Relaxed structures: R-3m AgScO2(11-20) on Pmc21 AlInN2(010) [wurtzite (10-10)]

2 cells of AgScO2(11-20) on 4 of AlInN2(010), with [1-10-1] along [100]; the film is strained by +1.9% and +1.0% in the plane and −0.6% along its normal. The learned potential PET-MAD placed the film on the substrate, for up to three pairs of terminations. DFT then relaxed up to 6 Å on each side of the interface, with the rest of the substrate held and the rest of the film rigid, and the same atoms of each slab alone.

The interface (24 Ag, 32 Al, 32 In, 64 N, 48 O and 24 Sc atoms), relaxed in r2SCAN+rVV10:
224
Lattice="-6.5761 0 0 -3.288 -10.7364 0 0 0 53.76" pbc="T T F"
N -6.576 -7.602 6.815
N -3.288 -7.602 6.815
N -6.577 -2.234 6.815
N -3.289 -2.234 6.815
In -6.578 -5.567 6.973
In -3.29 -5.567 6.973
In -6.578 -0.199 6.973
In -3.29 -0.199 6.973
Al -8.22 -8.075 7.598
Al -4.932 -8.075 7.598
Al -4.932 -2.707 7.598
Al -1.644 -2.707 7.598
N -8.222 -9.954 7.837
N -4.934 -9.954 7.837
N -4.934 -4.585 7.837
N -1.646 -4.585 7.837
N -8.221 -7.261 9.363
N -4.933 -7.261 9.363
N -4.933 -1.893 9.363
N -1.645 -1.893 9.363
Al -8.22 -5.391 9.578
Al -4.932 -5.391 9.578
Al -4.932 -0.023 9.578
Al -1.644 -0.023 9.578
N -6.577 -10.227 10.393
N -3.289 -10.227 10.393
N -6.577 -4.859 10.393
N -3.289 -4.859 10.393
In -6.577 -8.043 10.457
In -3.289 -8.043 10.457
In -6.577 -2.675 10.457
In -3.289 -2.675 10.457
In -6.576 -5.372 12.488
In -3.288 -5.372 12.488
In -6.576 -0.004 12.488
In -3.288 -0.004 12.488
N -6.576 -7.554 12.567
N -3.288 -7.554 12.567
N -6.576 -2.185 12.567
N -3.288 -2.185 12.567
Al -8.22 -8.063 13.431
Al -4.932 -8.063 13.431
Al -4.932 -2.695 13.431
Al -1.644 -2.695 13.431
N -8.22 -9.94 13.583
N -4.932 -9.94 13.583
N -4.932 -4.572 13.583
N -1.644 -4.572 13.583
N -8.22 -7.256 15.127
N -4.932 -7.256 15.127
N -4.932 -1.888 15.127
N -1.644 -1.888 15.127
Al -8.22 -5.379 15.28
Al -4.932 -5.379 15.28
Al -4.932 -0.011 15.28
Al -1.644 -0.011 15.28
N -6.576 -10.238 16.143
N -3.288 -10.238 16.143
N -6.576 -4.87 16.143
N -3.288 -4.87 16.143
In -6.576 -8.056 16.223
In -3.288 -8.056 16.223
In -6.576 -2.688 16.223
In -3.288 -2.688 16.223
In -6.576 -5.372 18.25
In -3.288 -5.372 18.25
In -6.576 -0.004 18.25
In -3.288 -0.004 18.25
N -6.576 -7.554 18.329
N -3.288 -7.554 18.329
N -6.576 -2.185 18.329
N -3.288 -2.185 18.329
Al -8.22 -8.063 19.193
Al -4.932 -8.063 19.193
Al -4.932 -2.695 19.193
Al -1.644 -2.695 19.193
N -8.22 -9.94 19.346
N -4.932 -9.94 19.346
N -4.932 -4.572 19.346
N -1.644 -4.572 19.346
N -8.22 -7.256 20.889
N -4.932 -7.256 20.889
N -4.932 -1.888 20.889
N -1.644 -1.888 20.889
Al -8.22 -5.379 21.042
Al -4.932 -5.379 21.042
Al -4.932 -0.011 21.042
Al -1.644 -0.011 21.042
N -6.576 -10.238 21.905
N -3.288 -10.238 21.905
N -6.576 -4.87 21.905
N -3.288 -4.87 21.905
In -6.576 -8.056 21.985
In -3.288 -8.056 21.985
In -6.576 -2.688 21.985
In -3.288 -2.688 21.985
In -6.545 -10.729 24.017
In -3.308 -10.733 24.022
In -6.582 -5.361 24.022
In -3.283 -5.375 24.009
N -3.268 -7.557 24.087
N -6.54 -7.547 24.083
N -6.608 -2.179 24.091
N -3.305 -2.171 24.076
Al -8.182 -8.047 24.923
Al -4.948 -2.711 24.906
Al -4.909 -8.071 24.956
Al -1.683 -2.685 24.955
N -8.212 -9.924 25.057
N -4.925 -4.583 25.091
N -1.654 -4.559 25.105
N -4.927 -9.946 25.186
N -8.167 -7.234 26.623
N -4.954 -1.886 26.581
N -4.866 -7.277 26.665
N -1.736 -1.871 26.689
Al -4.926 -0.018 26.721
Al -4.884 -5.384 26.822
Al -1.667 -5.354 26.834
Al -4.954 -10.734 26.953
In -3.183 -8.193 27.604
N -6.554 -4.862 27.615
In -6.609 -2.679 27.619
In -6.539 -8.039 27.734
N -3.291 -4.876 27.71
In -3.399 -2.772 27.705
N -3.202 -10.334 27.753
N -6.67 -10.197 27.778
Sc -8.091 -10.388 29.514
O -6.039 -7.092 29.635
O -4.282 -1.734 29.608
O -8.646 -8.3 29.654
Sc -6.444 -5.034 29.689
O -6.931 -2.925 29.735
Ag -4.028 -7.558 30.139
Ag -2.272 -2.167 30.163
O -6.826 -9.762 31.124
Sc -7.346 -7.706 31.141
Ag -3.13 -4.952 31.148
Sc -5.559 -2.308 31.136
Ag -4.771 -10.31 31.19
O -7.722 -5.596 31.189
O -5.147 -4.418 31.164
O -6.046 -0.249 31.164
Sc -8.062 -10.384 32.733
O -5.988 -7.102 32.745
O -8.543 -8.302 32.795
Sc -6.418 -5.009 32.779
O -6.853 -2.929 32.78
O -4.299 -1.723 32.776
Ag -3.983 -7.713 32.926
Ag -2.289 -2.332 32.941
Ag -4.764 -10.384 34.347
O -6.778 -9.792 34.331
Sc -7.228 -7.706 34.333
Ag -3.119 -5.017 34.349
O -5.133 -4.427 34.341
Sc -5.585 -2.324 34.334
O -6.036 -0.237 34.343
O -7.68 -5.607 34.35
Sc -8.045 -10.384 35.922
O -8.489 -8.276 35.923
Ag -3.935 -7.696 35.923
O -5.962 -7.125 35.922
Sc -6.401 -5.016 35.922
O -6.845 -2.908 35.923
Ag -2.291 -2.328 35.923
O -4.318 -1.756 35.922
Ag -4.757 -10.38 37.514
O -6.784 -9.809 37.513
Sc -7.223 -7.7 37.513
O -7.667 -5.592 37.514
Ag -3.113 -5.012 37.514
O -5.14 -4.441 37.513
Sc -5.579 -2.332 37.513
O -6.023 -0.224 37.514
Sc -8.045 -10.384 39.103
O -8.489 -8.276 39.105
Ag -3.935 -7.696 39.104
O -5.962 -7.125 39.103
Sc -6.401 -5.016 39.103
O -6.845 -2.908 39.105
Ag -2.291 -2.328 39.104
O -4.318 -1.756 39.103
Ag -4.757 -10.38 40.695
O -6.784 -9.809 40.694
Sc -7.223 -7.7 40.694
O -7.667 -5.592 40.695
Ag -3.113 -5.012 40.695
O -5.14 -4.441 40.694
Sc -5.579 -2.332 40.694
O -6.023 -0.224 40.695
Sc -8.045 -10.384 42.285
O -8.489 -8.276 42.286
Ag -3.935 -7.696 42.285
O -5.962 -7.125 42.285
Sc -6.401 -5.016 42.285
O -6.845 -2.908 42.286
Ag -2.291 -2.328 42.285
O -4.318 -1.756 42.285
Ag -4.758 -10.384 43.825
Sc -7.224 -7.701 43.815
Ag -3.114 -5.015 43.825
Sc -5.58 -2.333 43.815
O -6.789 -9.784 43.856
O -7.662 -5.616 43.856
O -5.145 -4.416 43.856
O -6.018 -0.248 43.856
Ag -3.936 -7.698 45.343
Ag -2.292 -2.33 45.343
O -8.504 -8.3 45.442
O -5.946 -7.102 45.442
O -6.86 -2.932 45.442
O -4.302 -1.734 45.442
Sc -8.047 -10.385 45.568
Sc -6.403 -5.017 45.568
Ag -4.759 -10.381 46.831
Sc -7.223 -7.702 46.842
Ag -3.115 -5.013 46.831
Sc -5.579 -2.333 46.842
O -6.7 -9.636 46.953
O -7.754 -5.768 46.952
O -5.056 -4.268 46.953
O -6.11 -0.4 46.952

The strained slab of R-3m AgScO2(11-20) alone (24 Ag, 48 O and 24 Sc atoms), relaxed in r2SCAN+rVV10:
96
Lattice="-6.5761 0 0 -3.288 -10.7364 0 0 0 30.72" pbc="T T F"
O -8.576 -8.443 6.724
O -5.871 -6.934 6.723
O -6.932 -3.075 6.724
O -4.227 -1.566 6.723
Sc -8.045 -10.372 6.838
Ag -3.935 -7.688 6.844
Sc -6.401 -5.004 6.838
Ag -2.291 -2.32 6.844
Sc -7.224 -7.688 8.098
Sc -5.58 -2.32 8.098
O -6.762 -9.774 8.236
O -7.683 -5.602 8.236
O -5.118 -4.406 8.236
O -6.039 -0.234 8.236
Ag -4.757 -10.371 8.341
Ag -3.112 -5.003 8.341
O -8.49 -8.291 9.807
Ag -3.935 -7.689 9.839
O -5.956 -7.086 9.806
O -6.846 -2.923 9.807
Ag -2.291 -2.32 9.839
O -4.312 -1.717 9.806
Sc -8.045 -10.372 9.862
Sc -6.401 -5.004 9.862
Ag -4.756 -10.372 11.423
O -6.769 -9.782 11.398
Sc -7.223 -7.688 11.364
O -7.674 -5.593 11.399
Ag -3.112 -5.004 11.423
O -5.125 -4.414 11.398
Sc -5.579 -2.32 11.364
O -6.03 -0.225 11.399
Sc -8.042 -10.372 12.975
O -8.486 -8.264 12.976
Ag -3.932 -7.685 12.976
O -5.959 -7.113 12.975
Sc -6.398 -5.004 12.975
O -6.841 -2.896 12.976
Ag -2.288 -2.317 12.976
O -4.314 -1.745 12.975
Ag -4.754 -10.369 14.566
O -6.78 -9.797 14.565
Sc -7.22 -7.688 14.565
O -7.663 -5.58 14.567
Ag -3.11 -5.001 14.566
O -5.136 -4.429 14.565
Sc -5.576 -2.32 14.565
O -6.02 -0.212 14.567
Sc -8.042 -10.372 16.156
O -8.486 -8.264 16.157
Ag -3.932 -7.685 16.157
O -5.959 -7.113 16.156
Sc -6.398 -5.004 16.156
O -6.841 -2.896 16.157
Ag -2.288 -2.317 16.157
O -4.314 -1.745 16.156
Ag -4.754 -10.369 17.747
O -6.78 -9.797 17.747
Sc -7.22 -7.688 17.747
O -7.663 -5.58 17.748
Ag -3.11 -5.001 17.747
O -5.136 -4.429 17.747
Sc -5.576 -2.32 17.747
O -6.02 -0.212 17.748
Sc -8.042 -10.372 19.337
O -8.486 -8.264 19.338
Ag -3.932 -7.685 19.338
O -5.959 -7.113 19.337
Sc -6.398 -5.004 19.337
O -6.841 -2.896 19.338
Ag -2.288 -2.317 19.338
O -4.314 -1.745 19.337
Ag -4.755 -10.372 20.878
O -6.786 -9.773 20.909
Sc -7.22 -7.689 20.867
O -7.659 -5.604 20.909
Ag -3.111 -5.004 20.878
O -5.142 -4.404 20.909
Sc -5.576 -2.321 20.867
O -6.015 -0.236 20.909
Ag -3.933 -7.686 22.395
Ag -2.289 -2.318 22.395
O -8.501 -8.288 22.495
O -5.943 -7.09 22.495
O -6.856 -2.92 22.495
O -4.299 -1.722 22.495
Sc -8.044 -10.373 22.62
Sc -6.4 -5.005 22.62
Ag -4.755 -10.369 23.884
Sc -7.22 -7.69 23.895
Ag -3.111 -5.001 23.884
Sc -5.576 -2.322 23.895
O -6.697 -9.625 24.006
O -7.751 -5.756 24.004
O -5.053 -4.256 24.006
O -6.107 -0.388 24.004
